Relaxed crystal structures

Ca5Al5Bi (P-6m2), relaxed in r2SCAN:
{"group": "P-6m2", "cell": {"a": 5.584, "c": 10.424}, "sites": [["Ca", "1a", 0, 0, 0], ["Ca", "2h", "1/3", "2/3", 0.3297], ["Ca", "2i", "2/3", "1/3", 0.2076], ["Al", "2g", 0, 0, 0.2961], ["Al", "3k", 0.8288, 0.1712, 0.5], ["Bi", "1c", "1/3", "2/3", 0]]}

CaAgBi (P63mc), relaxed in r2SCAN:
{"group": "P6_3mc", "cell": {"a": 4.851, "c": 7.831}, "sites": [["Ca", "2a", 0, 0, 0], ["Ag", "2b", "1/3", "2/3", 0.1817], ["Bi", "2b", "1/3", "2/3", 0.7852]]}

CaAuAl (Pnma), relaxed in r2SCAN:
{"group": "Pnma", "cell": {"a": 7.281, "b": 4.513, "c": 7.74}, "sites": [["Ca", "4c", 0.0166, 0.25, 0.1807], ["Au", "4c", 0.2912, 0.25, 0.8843], ["Al", "4c", 0.1518, 0.25, 0.5664]]}

CaAuBi (F-43m), relaxed in r2SCANh:
{"group": "F-43m", "cell": {"a": 6.892}, "sites": [["Ca", "4a", 0, 0, 0], ["Au", "4c", 0.25, 0.25, 0.25], ["Bi", "4b", 0.5, 0.5, 0.5]]}

CaPtAl (Pnma), relaxed in r2SCAN:
{"group": "Pnma", "cell": {"a": 7.142, "b": 4.282, "c": 7.79}, "sites": [["Ca", "4c", 0.0243, 0.25, 0.1757], ["Pt", "4c", 0.2874, 0.25, 0.8806], ["Al", "4c", 0.1416, 0.25, 0.5633]]}

CaPdAl (Pbcm), relaxed in r2SCAN:
{"group": "Pbcm", "cell": {"a": 5.708, "b": 7.861, "c": 5.568}, "sites": [["Ca", "4d", 0.1367, 0.0994, 0.25], ["Pd", "4d", 0.3724, 0.4764, 0.25], ["Al", "4c", 0.603, 0.25, 0]]}

Ca5Al2Bi6 (Pbam), relaxed in r2SCAN:
{"group": "Pbam", "cell": {"a": 7.562, "b": 23.457, "c": 4.543}, "sites": [["Ca", "2a", 0, 0, 0], ["Ca", "4g", 0.0466, 0.4107, 0], ["Ca", "4g", 0.2348, 0.2462, 0], ["Al", "4h", 0.1883, 0.1214, 0.5], ["Bi", "4g", 0.0266, 0.8639, 0], ["Bi", "4h", 0.0097, 0.6881, 0.5], ["Bi", "4h", 0.2031, 0.504, 0.5]]}

Ca3Al2Si2 (Immm), relaxed in r2SCAN:
{"group": "Immm", "cell": {"a": 4.078, "b": 4.545, "c": 18.446}, "sites": [["Ca", "2a", 0, 0, 0], ["Ca", "4j", 0.5, 0, 0.1863], ["Al", "4i", 0, 0, 0.4315], ["Si", "4j", 0.5, 0, 0.3563]]}

CaGa2Al2 (I4/mmm), relaxed in r2SCAN:
{"group": "I4/mmm", "cell": {"a": 4.232, "c": 10.982}, "sites": [["Ca", "2a", 0, 0, 0], ["Ga", "4e", 0, 0, 0.3873], ["Al", "4d", 0, 0.5, 0.25]]}
